Relaxed structures from a DFT study of Sc in place of Al paired with Sc in place of Al at the 180° domain wall on (11-20) in wurtzite AlN

They can include metastable forms and reference structures, such as a clean host or a free molecule. Learned potentials proposed many of the starting structures, and made any amorphous part.

The defect with the wall at one place (Al118N120Sc2), relaxed in r2SCAN+rVV10:
240
Lattice="9.9454 0 0 0 10.7515 0 -0.0003 2.6871 23.3518" pbc="T T T"
N 2.796 2.967 0.811
Al 4.709 2.979 0.817
N 7.768 2.969 0.807
Al 9.682 2.979 0.815
N 0.31 4.739 0.812
Al 2.224 4.729 0.818
N 5.281 4.741 0.812
Al 7.195 4.729 0.815
N 2.796 8.343 0.813
N 7.768 8.344 0.812
Al 4.709 8.354 0.818
Al 9.683 8.354 0.818
N 0.311 10.114 0.804
Al 2.224 10.104 0.814
N 5.28 10.116 0.808
Al 7.194 10.104 0.807
N 2.808 0.276 2.335
Al 4.695 0.274 2.331
N 7.78 0.277 2.321
Al 9.669 0.273 2.321
N 0.321 2.057 2.336
Al 2.21 2.059 2.334
N 5.293 2.057 2.339
Al 7.183 2.06 2.327
Al 4.696 5.648 2.336
Al 9.669 5.648 2.333
N 2.807 5.65 2.341
N 7.78 5.651 2.335
N 0.321 7.43 2.337
Al 2.21 7.434 2.335
N 5.293 7.432 2.341
Al 7.182 7.433 2.332
N 2.803 2.958 3.886
Al 4.7 2.959 3.888
N 7.776 2.962 3.874
Al 9.672 2.959 3.882
N 0.317 4.748 3.882
Al 2.213 4.748 3.889
N 5.289 4.75 3.887
Al 7.186 4.751 3.882
N 2.804 8.333 3.886
Al 4.699 8.334 3.889
N 7.776 8.335 3.879
Al 9.674 8.334 3.881
N 0.321 10.122 3.863
Al 2.216 10.124 3.881
N 5.287 10.124 3.881
Al 7.183 10.123 3.859
N 0.317 2.057 5.429
Al 2.215 2.06 5.435
N 5.291 2.062 5.436
Al 7.189 2.063 5.419
N 2.803 5.646 5.437
Al 4.699 5.648 5.437
Al 9.674 5.645 5.429
N 7.776 5.655 5.425
N 0.317 7.434 5.426
Al 2.214 7.437 5.435
N 5.292 7.439 5.438
Al 7.189 7.442 5.429
N 2.811 11.024 5.427
Al 4.703 11.023 5.432
N 7.776 11.023 5.385
Al 9.672 11.019 5.4
N 0.338 10.117 6.926
Al 7.184 10.135 6.928
N 2.802 2.954 6.988
Al 4.695 2.959 6.983
N 7.777 2.98 6.952
Al 9.672 2.961 6.972
N 0.321 4.743 6.974
Al 2.216 4.746 6.985
Al 7.178 4.75 6.962
N 5.283 4.752 6.988
N 2.81 8.329 6.986
Al 4.704 8.335 6.988
N 7.775 8.336 6.988
Al 9.679 8.332 6.975
Al 2.226 10.12 6.969
N 5.286 10.129 6.991
Al 9.696 11.044 8.439
N 7.829 11.117 8.364
N 0.329 2.08 8.541
N 5.285 2.064 8.539
Al 7.176 2.096 8.496
N 2.81 5.638 8.541
Al 4.695 5.646 8.548
N 7.774 5.616 8.513
Al 9.666 5.634 8.52
N 0.339 7.398 8.498
Al 2.222 7.422 8.532
N 5.285 7.437 8.544
Al 7.176 7.39 8.52
N 2.794 11.022 8.534
Al 2.218 2.067 8.55
Al 4.696 11.026 8.556
N 0.237 10.042 9.94
Al 9.71 8.248 10.046
N 2.803 2.965 10.084
Al 4.719 2.982 10.078
N 7.736 2.968 10.056
Al 9.655 3.024 10.052
Al 2.223 4.73 10.073
Al 7.188 4.741 10.066
N 0.306 4.773 10.067
N 5.278 4.753 10.083
N 7.813 8.147 10.072
N 2.777 8.328 10.076
Al 4.706 8.358 10.083
Al 2.203 10.092 10.051
N 5.259 10.136 10.111
Sc 7.366 10.106 10.066
Al 2.9 2.037 11.718
N 4.828 2.067 11.725
N 9.738 2.247 11.729
N 2.328 5.642 11.718
N 7.299 5.621 11.734
Al 0.417 5.654 11.735
Al 5.382 5.665 11.727
Al 2.886 7.412 11.723
N 4.803 7.43 11.717
Al 7.895 7.371 11.749
N 9.815 7.427 11.745
Sc 0.239 11.04 11.735
N 2.346 11.011 11.69
Al 5.402 11.054 11.75
Al 7.84 2.147 11.755
N 7.368 11.104 11.861
Al 2.909 10.12 13.245
Al 0.429 3.005 13.281
N 2.32 2.958 13.257
Al 5.384 2.973 13.269
N 7.266 2.997 13.303
Al 2.91 4.749 13.253
N 4.795 4.757 13.26
Al 7.884 4.76 13.281
N 9.776 4.779 13.287
Al 0.429 8.299 13.304
N 2.32 8.33 13.262
Al 5.387 8.327 13.25
N 7.276 8.315 13.26
N 4.811 10.124 13.267
N 9.721 10.029 13.437
Al 7.854 10.102 13.362
Al 2.902 2.06 14.813
N 4.795 2.065 14.815
Al 7.872 2.062 14.826
N 9.775 2.058 14.813
Al 0.427 5.645 14.839
N 2.322 5.642 14.813
Al 5.389 5.649 14.816
N 7.284 5.652 14.827
Al 2.91 7.435 14.818
N 4.803 7.44 14.813
Al 7.878 7.433 14.829
N 9.774 7.414 14.849
N 2.319 11.017 14.81
Al 5.379 11.026 14.832
Al 0.421 11.011 14.873
N 7.267 11.029 14.874
Al 0.416 2.953 16.372
N 2.313 2.956 16.363
Al 5.391 2.958 16.366
N 7.288 2.96 16.375
Al 2.906 4.747 16.364
N 4.802 4.748 16.364
Al 7.877 4.749 16.371
N 9.774 4.74 16.376
Al 0.416 8.332 16.382
N 2.314 8.332 16.365
Al 5.39 8.335 16.365
N 7.288 8.337 16.372
Al 2.903 10.122 16.368
N 4.795 10.122 16.374
Al 7.879 10.127 16.4
N 9.775 10.123 16.416
Al 2.905 2.062 17.914
N 4.801 2.061 17.914
Al 7.876 2.061 17.922
Al 0.419 5.642 17.921
N 2.316 5.645 17.913
Al 5.391 5.645 17.914
N 7.288 5.647 17.918
Al 2.905 7.436 17.915
N 4.802 7.436 17.914
Al 7.878 7.436 17.921
N 9.774 7.431 17.926
Al 0.422 11.023 17.944
N 2.318 11.023 17.919
Al 5.388 11.021 17.922
N 7.283 11.025 17.938
N 9.774 12.81 17.921
Al 0.42 2.959 19.464
N 2.316 2.958 19.462
Al 5.392 2.959 19.461
N 7.288 2.96 19.467
Al 2.906 4.748 19.46
N 4.802 4.749 19.462
Al 7.878 4.748 19.463
N 9.775 4.747 19.468
Al 0.419 8.332 19.469
N 2.316 8.333 19.464
Al 5.392 8.333 19.462
N 7.288 8.333 19.467
Al 2.907 10.123 19.465
N 4.802 10.123 19.468
Al 7.878 10.123 19.475
N 9.775 10.122 19.482
Al 0.424 5.648 21.016
Al 5.396 5.648 21.013
N 2.313 5.65 21.008
N 7.285 5.651 21.009
Al 2.91 7.434 21.014
N 4.798 7.431 21.009
Al 7.882 7.433 21.016
N 9.771 7.43 21.014
Al 0.424 11.024 21.024
N 2.313 11.026 21.012
Al 5.395 11.024 21.017
N 7.284 11.027 21.017
Al 2.91 12.81 21.013
N 4.798 12.807 21.007
Al 7.882 12.81 21.014
N 9.772 12.807 21.01
Al 0.412 2.978 22.529
N 2.326 2.967 22.535
Al 5.38 2.979 22.529
N 7.294 2.968 22.532
Al 2.897 4.729 22.531
N 4.81 4.74 22.536
Al 7.869 4.728 22.53
N 9.783 4.738 22.537
N 2.325 8.342 22.537
N 7.295 8.342 22.537
Al 0.411 8.353 22.534
Al 5.381 8.353 22.532
Al 2.897 10.103 22.533
N 4.81 10.115 22.539
Al 7.869 10.103 22.535
N 9.783 10.113 22.542

The defect with the wall at one place (Al118N120Sc2), relaxed in r2SCAN+rVV10:
240
Lattice="9.9454 0 0 0 10.7515 0 -0.0003 2.6871 23.3518" pbc="T T T"
N 2.804 2.968 0.813
Al 4.718 2.979 0.818
N 7.776 2.969 0.81
Al 9.69 2.979 0.817
N 0.318 4.739 0.814
Al 2.232 4.729 0.82
N 5.289 4.741 0.814
Al 7.203 4.729 0.818
N 2.804 8.343 0.816
N 7.775 8.343 0.814
Al 4.718 8.354 0.82
Al 9.69 8.354 0.82
N 0.318 10.114 0.807
Al 2.232 10.104 0.816
N 5.289 10.116 0.81
Al 7.202 10.104 0.811
N 2.815 0.277 2.336
Al 4.703 0.274 2.332
N 7.787 0.277 2.327
Al 9.676 0.274 2.325
N 0.328 2.057 2.338
Al 2.218 2.06 2.335
N 5.301 2.058 2.341
Al 7.19 2.06 2.331
Al 4.704 5.649 2.337
Al 9.677 5.648 2.335
N 2.815 5.651 2.342
N 7.787 5.651 2.339
N 0.329 7.431 2.34
Al 2.218 7.434 2.337
N 5.301 7.433 2.343
Al 7.19 7.434 2.335
N 2.81 2.96 3.887
Al 4.707 2.96 3.889
N 7.783 2.962 3.88
Al 9.68 2.96 3.885
N 0.324 4.749 3.885
Al 2.221 4.75 3.89
N 5.296 4.751 3.889
Al 7.194 4.751 3.886
N 2.811 8.334 3.888
Al 4.707 8.334 3.89
N 7.783 8.335 3.884
Al 9.681 8.335 3.885
N 0.327 10.123 3.867
Al 2.222 10.125 3.882
N 5.295 10.124 3.881
Al 7.191 10.123 3.868
N 0.324 2.059 5.431
Al 2.222 2.061 5.434
N 5.298 2.062 5.437
Al 7.196 2.062 5.426
N 2.811 5.649 5.438
Al 4.706 5.649 5.437
Al 9.682 5.646 5.432
N 7.783 5.653 5.431
N 0.324 7.435 5.429
Al 2.221 7.439 5.436
N 5.298 7.439 5.44
Al 7.195 7.441 5.434
N 2.816 11.024 5.426
Al 4.71 11.023 5.43
N 7.781 11.023 5.399
Al 9.677 11.021 5.406
N 0.333 10.119 6.934
Al 7.196 10.133 6.947
N 2.812 2.959 6.984
Al 4.707 2.96 6.985
N 7.785 2.975 6.964
Al 9.68 2.959 6.978
N 0.328 4.743 6.976
Al 2.224 4.749 6.986
Al 7.189 4.75 6.972
N 5.293 4.751 6.987
N 2.814 8.335 6.989
Al 4.711 8.335 6.992
N 7.781 8.334 6.992
Al 9.683 8.333 6.979
Al 2.221 10.124 6.966
N 5.296 10.128 6.987
N 7.824 11.092 8.412
N 0.328 2.079 8.542
Al 2.221 2.076 8.538
N 5.298 2.068 8.54
Al 7.197 2.091 8.511
N 2.816 5.638 8.54
Al 4.709 5.642 8.542
N 7.777 5.612 8.528
Al 9.673 5.636 8.518
N 0.333 7.405 8.504
Al 2.22 7.422 8.527
N 5.294 7.438 8.547
Al 7.193 7.397 8.529
N 2.794 11.033 8.518
Al 4.685 11.034 8.526
Al 9.701 11.031 8.466
N 0.323 10.035 9.945
Al 2.224 10.096 10.046
N 2.832 2.977 10.083
Al 4.717 2.968 10.097
N 7.773 2.952 10.1
Al 9.669 3.002 10.084
Al 7.192 4.745 10.104
N 0.321 4.782 10.08
Al 2.213 4.758 10.097
N 5.304 4.753 10.101
N 7.83 8.171 10.102
N 2.793 8.307 10.096
Al 4.678 8.318 10.106
Al 9.702 8.259 10.072
N 5.16 10.133 10.11
Sc 7.245 10.124 10.123
Al 2.255 2.125 11.637
N 5.258 2.059 11.647
N 0.367 2.256 11.635
N 2.8 5.642 11.64
Al 4.716 5.662 11.633
Al 9.688 5.655 11.64
Al 2.228 7.407 11.641
N 5.282 7.429 11.639
Al 4.643 11.056 11.644
Al 7.202 2.07 11.668
N 7.771 5.614 11.656
N 0.32 7.423 11.655
Al 7.202 7.373 11.655
N 2.657 11.032 11.655
Sc 9.907 11.038 11.701
N 7.807 11.097 11.801
Al 0.446 3.027 13.311
N 2.365 2.979 13.307
Al 5.373 2.986 13.293
N 7.282 2.982 13.3
Al 2.914 4.746 13.294
Al 7.877 4.729 13.303
N 4.821 4.757 13.278
N 9.792 4.769 13.303
Al 0.424 8.29 13.33
N 2.337 8.319 13.285
N 7.292 8.333 13.281
Al 5.375 8.361 13.275
Al 2.864 10.095 13.307
N 4.774 10.127 13.271
Al 7.9 10.092 13.358
N 9.789 10.015 13.462
Al 2.923 2.059 14.827
N 4.809 2.058 14.82
Al 7.885 2.054 14.808
N 9.784 2.055 14.81
Al 0.434 5.64 14.837
N 7.291 5.65 14.824
N 2.325 5.65 14.825
Al 5.405 5.652 14.81
Al 2.924 7.432 14.821
N 4.811 7.44 14.813
Al 7.885 7.431 14.819
N 2.321 11.027 14.839
Al 5.392 11.022 14.809
N 9.774 7.402 14.854
Al 0.434 11.014 14.888
N 7.279 11.022 14.852
Al 0.426 2.951 16.375
N 2.323 2.956 16.372
Al 5.406 2.957 16.367
N 7.302 2.954 16.366
Al 2.917 4.745 16.371
N 4.813 4.748 16.362
Al 7.886 4.745 16.37
N 9.784 4.737 16.378
Al 0.423 8.331 16.383
N 2.322 8.333 16.368
Al 5.402 8.334 16.367
N 7.298 8.332 16.37
Al 2.917 10.121 16.382
N 4.809 10.123 16.367
Al 7.883 10.123 16.393
N 9.779 10.121 16.424
Al 2.915 2.061 17.921
N 4.811 2.061 17.914
Al 0.428 5.641 17.922
N 2.325 5.645 17.917
Al 5.4 5.644 17.914
N 7.297 5.644 17.916
Al 2.913 7.436 17.918
N 4.81 7.435 17.913
Al 7.887 7.434 17.919
N 9.783 7.429 17.927
Al 0.43 11.02 17.948
N 2.327 11.022 17.927
Al 5.398 11.021 17.918
N 7.292 11.023 17.933
Al 7.886 12.811 17.918
N 9.783 12.808 17.923
Al 0.428 2.958 19.466
N 2.325 2.958 19.467
Al 5.402 2.958 19.462
N 7.298 2.958 19.465
Al 2.915 4.748 19.464
N 4.812 4.748 19.463
Al 7.887 4.747 19.463
N 9.784 4.746 19.469
Al 0.428 8.331 19.471
N 2.325 8.332 19.467
Al 5.401 8.332 19.462
N 7.297 8.332 19.467
Al 2.916 10.122 19.471
N 4.811 10.123 19.467
Al 7.886 10.122 19.473
N 9.783 10.12 19.486
Al 0.432 5.647 21.018
N 2.321 5.65 21.011
Al 5.404 5.647 21.014
N 7.293 5.65 21.01
Al 2.918 7.433 21.017
N 4.807 7.431 21.01
Al 7.89 7.433 21.017
N 9.78 7.429 21.016
Al 0.432 11.023 21.027
N 2.322 11.026 21.016
Al 5.404 11.023 21.017
N 7.292 11.026 21.017
Al 2.918 12.809 21.016
N 4.807 12.807 21.009
Al 7.89 12.809 21.015
N 9.78 12.806 21.012
Al 0.419 2.978 22.531
N 2.333 2.967 22.537
Al 5.389 2.978 22.53
N 7.303 2.967 22.534
Al 2.905 4.729 22.533
N 4.819 4.74 22.538
Al 7.877 4.728 22.531
N 9.791 4.738 22.539
N 2.333 8.341 22.54
N 7.304 8.342 22.538
Al 0.419 8.352 22.536
Al 5.39 8.353 22.533
Al 2.905 10.103 22.537
N 4.819 10.115 22.54
Al 7.877 10.103 22.536
N 9.791 10.113 22.545

The defect with the wall at one place (Al118N120Sc2), relaxed in r2SCAN+rVV10:
240
Lattice="9.9454 0 0 0 10.7515 0 -0.0003 2.6871 23.3518" pbc="T T T"
N 2.804 2.968 0.814
Al 4.717 2.979 0.82
N 7.776 2.968 0.811
Al 9.69 2.979 0.818
N 0.318 4.74 0.814
Al 2.232 4.729 0.821
N 5.289 4.741 0.816
Al 7.204 4.729 0.819
N 2.804 8.343 0.817
N 7.775 8.343 0.814
Al 4.718 8.354 0.822
Al 9.69 8.354 0.82
N 0.318 10.114 0.807
Al 2.232 10.105 0.817
N 5.289 10.116 0.811
Al 7.203 10.104 0.811
N 2.815 0.276 2.338
Al 4.703 0.274 2.333
N 7.787 0.277 2.327
Al 9.676 0.273 2.326
N 0.328 2.057 2.339
Al 2.218 2.06 2.337
N 5.301 2.058 2.343
Al 7.19 2.06 2.333
Al 4.704 5.648 2.339
Al 9.677 5.648 2.336
N 2.814 5.65 2.344
N 7.787 5.651 2.34
N 0.329 7.431 2.34
Al 2.217 7.434 2.339
N 5.3 7.432 2.344
Al 7.19 7.434 2.336
N 2.81 2.959 3.889
Al 4.707 2.959 3.891
N 7.783 2.961 3.881
Al 9.68 2.96 3.887
N 0.324 4.749 3.886
Al 2.221 4.749 3.892
N 5.296 4.75 3.891
Al 7.193 4.751 3.888
N 2.81 8.333 3.89
Al 4.706 8.334 3.892
N 7.783 8.334 3.885
Al 9.681 8.334 3.885
N 0.327 10.123 3.869
Al 2.222 10.124 3.884
N 5.295 10.124 3.883
Al 7.19 10.123 3.867
N 0.323 2.059 5.434
Al 2.221 2.061 5.437
N 5.298 2.061 5.439
Al 7.195 2.062 5.427
N 2.81 5.648 5.44
Al 4.706 5.647 5.439
Al 9.681 5.645 5.434
N 7.783 5.652 5.433
N 0.324 7.435 5.431
Al 2.221 7.438 5.439
N 5.297 7.438 5.442
Al 7.194 7.44 5.434
N 2.815 11.023 5.429
Al 4.709 11.022 5.432
N 7.781 11.024 5.397
Al 9.677 11.021 5.409
N 0.333 10.118 6.937
Al 7.194 10.133 6.942
N 2.811 2.957 6.987
Al 4.706 2.958 6.988
N 7.783 2.975 6.966
Al 9.679 2.959 6.981
N 0.328 4.743 6.979
Al 2.223 4.748 6.988
N 5.293 4.75 6.989
Al 7.188 4.749 6.973
N 2.814 8.333 6.991
Al 4.71 8.334 6.994
N 7.779 8.334 6.993
Al 9.682 8.332 6.98
Al 2.22 10.122 6.971
N 5.294 10.128 6.99
N 7.828 11.096 8.404
N 0.327 2.08 8.546
Al 2.22 2.076 8.544
N 5.297 2.064 8.544
Al 7.197 2.093 8.516
N 2.816 5.638 8.542
Al 4.709 5.639 8.546
N 7.778 5.611 8.529
Al 9.675 5.635 8.523
N 0.332 7.406 8.506
Al 2.219 7.423 8.531
N 5.294 7.435 8.548
Al 7.194 7.394 8.53
N 2.786 11.031 8.523
Al 4.675 11.031 8.531
Al 9.705 11.031 8.47
N 0.317 10.047 9.964
N 7.772 2.948 10.107
N 2.822 2.968 10.092
Al 4.712 2.964 10.096
Al 9.675 3 10.089
Al 7.195 4.747 10.102
N 0.319 4.784 10.087
Al 2.218 4.757 10.096
N 5.299 4.755 10.105
N 7.827 8.168 10.102
N 2.784 8.302 10.101
Al 4.674 8.311 10.103
Al 9.705 8.261 10.072
Al 2.227 10.102 10.065
N 5.147 10.129 10.11
Sc 7.223 10.119 10.091
Al 2.238 2.121 11.67
N 5.268 2.066 11.666
Al 7.168 2.095 11.698
N 0.376 2.249 11.665
N 2.81 5.641 11.659
Al 4.701 5.643 11.664
N 7.788 5.615 11.674
Al 9.678 5.643 11.667
N 0.33 7.43 11.673
Al 2.215 7.426 11.672
N 5.301 7.43 11.656
Al 7.193 7.391 11.677
N 2.71 11.029 11.674
Al 4.646 11.031 11.682
Sc 9.797 11.037 11.71
N 7.749 11.089 11.799
N 2.815 2.984 13.216
Al 4.719 2.991 13.204
N 7.767 2.985 13.226
Al 9.683 3.029 13.218
Al 2.229 4.742 13.201
Al 7.197 4.737 13.21
N 0.316 4.78 13.22
N 5.285 4.754 13.2
N 2.823 8.318 13.196
Al 4.726 8.34 13.193
N 7.759 8.328 13.204
Al 9.684 8.304 13.226
N 5.248 10.122 13.213
Al 7.176 10.098 13.244
Al 2.257 10.076 13.253
N 0.371 10.009 13.365
Al 7.873 2.028 14.842
N 9.794 2.042 14.829
Al 2.916 2.056 14.847
N 4.828 2.064 14.836
N 2.339 5.657 14.843
Al 5.384 5.665 14.845
N 7.294 5.651 14.845
Al 2.915 7.416 14.844
N 4.828 7.432 14.839
Al 0.422 5.668 14.859
Al 7.861 7.41 14.855
N 9.768 7.408 14.864
Al 0.449 11.033 14.901
N 2.366 11.044 14.863
Al 5.369 11.045 14.856
N 7.281 11.022 14.868
Al 0.43 2.955 16.363
N 2.321 2.964 16.371
Al 5.411 2.961 16.365
N 7.3 2.957 16.369
Al 2.919 4.747 16.366
N 4.808 4.744 16.37
Al 7.891 4.742 16.364
N 9.781 4.737 16.372
Al 0.427 8.335 16.367
N 2.32 8.339 16.364
Al 5.405 8.336 16.369
N 7.293 8.338 16.377
Al 2.925 10.122 16.383
N 4.808 10.118 16.383
Al 7.888 10.122 16.382
N 9.778 10.12 16.405
Al 2.916 2.062 17.919
N 4.813 2.061 17.915
Al 0.428 5.643 17.92
N 2.325 5.646 17.916
Al 5.402 5.646 17.918
N 7.299 5.644 17.915
Al 2.912 7.437 17.917
N 4.81 7.435 17.917
Al 7.89 7.434 17.922
N 9.786 7.434 17.92
Al 0.429 11.021 17.941
N 2.326 11.023 17.928
Al 5.404 11.023 17.927
N 7.298 11.022 17.929
Al 7.889 12.811 17.92
N 9.786 12.811 17.918
Al 0.43 2.958 19.463
N 2.326 2.959 19.466
Al 5.402 2.958 19.462
N 7.299 2.958 19.465
Al 2.916 4.749 19.463
N 4.812 4.748 19.465
Al 7.888 4.748 19.463
N 9.785 4.747 19.467
Al 0.429 8.332 19.466
N 2.326 8.334 19.466
Al 5.401 8.333 19.464
N 7.298 8.332 19.467
Al 2.916 10.124 19.471
N 4.812 10.123 19.471
Al 7.888 10.122 19.471
N 9.784 10.121 19.48
Al 0.432 5.647 21.017
Al 5.405 5.648 21.016
N 7.294 5.65 21.01
N 2.322 5.65 21.011
Al 2.918 7.434 21.017
N 4.808 7.431 21.012
Al 7.891 7.433 21.018
N 9.781 7.43 21.014
Al 0.433 11.023 21.024
N 2.322 11.026 21.017
Al 5.405 11.024 21.02
N 7.294 11.026 21.016
Al 2.919 12.81 21.016
N 4.808 12.807 21.01
Al 7.891 12.809 21.015
N 9.781 12.807 21.01
Al 0.42 2.978 22.531
N 2.334 2.967 22.537
Al 5.39 2.979 22.532
N 7.304 2.967 22.534
Al 2.905 4.729 22.534
N 4.819 4.74 22.539
Al 7.877 4.728 22.532
N 9.792 4.739 22.538
N 2.333 8.342 22.54
N 7.304 8.342 22.539
Al 0.419 8.353 22.535
Al 5.39 8.353 22.535
Al 2.905 10.104 22.537
N 4.819 10.115 22.542
Al 7.878 10.103 22.536
N 9.791 10.113 22.543

The defect with the wall at one place (Al118N120Sc2), relaxed in r2SCAN+rVV10:
240
Lattice="9.9454 0 0 0 10.7515 0 -0.0003 2.6871 23.3518" pbc="T T T"
N 2.803 2.967 0.813
Al 4.717 2.979 0.819
N 7.775 2.968 0.811
Al 9.69 2.979 0.818
N 0.317 4.74 0.814
Al 2.231 4.729 0.82
N 5.289 4.74 0.815
Al 7.203 4.729 0.819
N 2.803 8.342 0.816
N 7.775 8.343 0.815
Al 4.717 8.354 0.821
Al 9.69 8.354 0.82
N 0.318 10.114 0.807
Al 2.231 10.104 0.816
N 5.288 10.116 0.811
Al 7.202 10.104 0.811
N 2.815 0.276 2.337
Al 4.702 0.273 2.333
N 7.787 0.277 2.327
Al 9.676 0.273 2.325
N 0.328 2.057 2.339
Al 2.217 2.06 2.336
N 5.3 2.058 2.342
Al 7.19 2.06 2.333
Al 4.703 5.648 2.339
Al 9.677 5.648 2.336
N 2.814 5.65 2.343
N 7.787 5.651 2.34
N 0.328 7.431 2.34
Al 2.217 7.434 2.338
N 5.3 7.432 2.344
Al 7.19 7.434 2.336
N 2.81 2.959 3.888
Al 4.707 2.959 3.891
N 7.783 2.962 3.881
Al 9.68 2.96 3.887
N 0.324 4.749 3.886
Al 2.221 4.749 3.892
N 5.296 4.751 3.891
Al 7.193 4.751 3.888
N 2.81 8.333 3.89
Al 4.706 8.334 3.892
N 7.783 8.335 3.885
Al 9.681 8.334 3.886
N 0.327 10.123 3.869
Al 2.222 10.124 3.883
N 5.295 10.124 3.883
Al 7.19 10.123 3.868
N 0.324 2.059 5.434
Al 2.222 2.061 5.437
N 5.298 2.062 5.439
Al 7.196 2.063 5.427
N 2.811 5.648 5.44
Al 4.706 5.648 5.44
Al 9.682 5.646 5.434
N 7.783 5.653 5.433
N 0.324 7.435 5.431
Al 2.221 7.438 5.439
N 5.298 7.439 5.442
Al 7.195 7.441 5.435
N 2.815 11.024 5.428
Al 4.709 11.023 5.432
N 7.781 11.024 5.397
Al 9.677 11.021 5.408
N 0.333 10.119 6.936
Al 7.195 10.134 6.943
N 2.812 2.958 6.987
Al 4.707 2.959 6.988
N 7.784 2.976 6.966
Al 9.68 2.96 6.981
N 0.329 4.744 6.979
Al 2.224 4.748 6.989
Al 7.189 4.749 6.974
N 5.293 4.75 6.99
N 2.814 8.333 6.992
Al 4.711 8.334 6.994
N 7.779 8.334 6.994
Al 9.682 8.332 6.98
Al 2.22 10.123 6.97
N 5.295 10.128 6.989
N 7.829 11.097 8.405
N 0.328 2.082 8.546
Al 2.22 2.076 8.543
N 5.298 2.065 8.544
Al 7.198 2.094 8.516
N 2.817 5.638 8.542
Al 4.71 5.64 8.546
N 7.779 5.612 8.53
Al 9.676 5.636 8.523
N 0.333 7.407 8.507
Al 2.22 7.423 8.532
N 5.295 7.436 8.549
Al 7.194 7.395 8.531
N 2.787 11.032 8.522
Al 4.676 11.032 8.529
Al 9.705 11.033 8.468
N 0.32 10.046 9.959
N 2.824 2.97 10.09
Al 4.714 2.964 10.098
N 7.774 2.951 10.105
Al 9.677 3.002 10.09
Al 7.197 4.75 10.106
N 0.321 4.787 10.089
Al 2.22 4.759 10.099
N 5.301 4.755 10.106
N 7.829 8.169 10.103
N 2.786 8.303 10.102
Al 4.676 8.31 10.106
Al 9.706 8.261 10.075
Al 2.23 10.102 10.064
N 5.148 10.128 10.107
Sc 7.224 10.119 10.092
Al 2.243 2.123 11.663
N 5.264 2.07 11.667
Al 7.173 2.098 11.691
N 0.374 2.251 11.665
N 2.808 5.636 11.664
Al 4.706 5.64 11.662
N 7.785 5.612 11.68
Al 9.683 5.644 11.668
N 0.327 7.439 11.68
Al 2.219 7.428 11.671
N 5.297 7.434 11.662
Al 7.198 7.395 11.675
N 2.704 11.024 11.674
Al 4.65 11.029 11.676
Sc 9.808 11.035 11.699
N 7.751 11.089 11.795
N 2.824 2.975 13.236
Al 4.706 2.969 13.236
N 7.783 2.98 13.243
Al 9.673 3.006 13.243
N 0.331 4.778 13.24
Al 2.218 4.757 13.231
N 5.299 4.753 13.221
Al 7.186 4.752 13.242
N 2.827 8.316 13.223
Al 4.709 8.324 13.225
N 7.778 8.331 13.223
N 5.27 10.122 13.224
Al 9.674 8.299 13.262
Al 2.24 10.095 13.282
Al 7.169 10.124 13.275
N 0.381 10.031 13.397
Al 2.231 2.044 14.749
N 0.311 2.049 14.751
Al 7.21 2.04 14.759
N 5.297 2.057 14.754
N 2.808 5.654 14.758
Al 4.718 5.667 14.751
N 7.77 5.654 14.768
Al 9.684 5.661 14.77
N 0.315 7.405 14.786
Al 2.228 7.412 14.757
N 5.291 7.429 14.757
Al 7.202 7.415 14.76
N 2.822 11.043 14.773
Al 4.724 11.048 14.764
N 7.764 11.022 14.799
Al 9.685 11.03 14.812
Al 0.416 2.972 16.395
N 2.329 2.966 16.385
Al 5.393 2.977 16.392
N 7.305 2.963 16.394
Al 2.905 4.727 16.39
N 4.821 4.739 16.385
Al 7.872 4.725 16.399
N 9.785 4.73 16.396
N 2.335 8.347 16.386
N 7.302 8.335 16.394
Al 0.419 8.354 16.402
Al 5.389 8.351 16.394
Al 2.911 10.108 16.401
N 4.826 10.116 16.394
Al 7.867 10.098 16.425
N 9.778 10.11 16.435
Al 0.431 5.644 17.914
N 2.321 5.649 17.913
Al 5.402 5.646 17.912
N 7.292 5.648 17.921
Al 2.916 7.435 17.911
N 4.805 7.431 17.917
Al 7.891 7.43 17.917
N 9.781 7.427 17.923
Al 0.432 11.022 17.936
N 2.323 11.026 17.924
Al 5.402 11.024 17.921
N 7.288 11.027 17.938
Al 2.916 12.811 17.912
N 4.806 12.809 17.915
Al 7.89 12.808 17.918
N 9.78 12.805 17.921
Al 0.428 2.958 19.465
N 2.325 2.957 19.463
Al 5.401 2.958 19.463
N 7.297 2.957 19.466
Al 2.914 4.748 19.462
N 4.811 4.749 19.463
Al 7.887 4.746 19.466
N 9.784 4.748 19.466
Al 0.428 8.332 19.469
N 2.325 8.332 19.464
Al 5.401 8.333 19.465
N 7.298 8.331 19.467
Al 2.915 10.122 19.469
N 4.81 10.123 19.469
Al 7.888 10.121 19.476
N 9.784 10.122 19.48
Al 0.431 5.647 21.016
N 2.321 5.65 21.009
Al 5.403 5.647 21.014
N 7.293 5.649 21.011
Al 2.917 7.434 21.015
N 4.807 7.431 21.011
Al 7.89 7.433 21.017
N 9.779 7.43 21.014
Al 0.432 11.023 21.024
N 2.321 11.026 21.015
Al 5.403 11.023 21.018
N 7.292 11.026 21.018
Al 2.917 12.81 21.014
N 4.806 12.807 21.009
Al 7.89 12.809 21.015
N 9.78 12.807 21.011
Al 0.419 2.978 22.531
N 2.333 2.967 22.536
Al 5.389 2.978 22.531
N 7.303 2.967 22.535
Al 2.904 4.729 22.533
N 4.818 4.74 22.538
Al 7.877 4.728 22.532
N 9.791 4.739 22.538
N 2.332 8.341 22.539
N 7.304 8.341 22.539
Al 0.418 8.352 22.535
Al 5.389 8.353 22.534
Al 2.904 10.103 22.536
N 4.818 10.114 22.541
Al 7.877 10.102 22.537
N 9.791 10.113 22.543
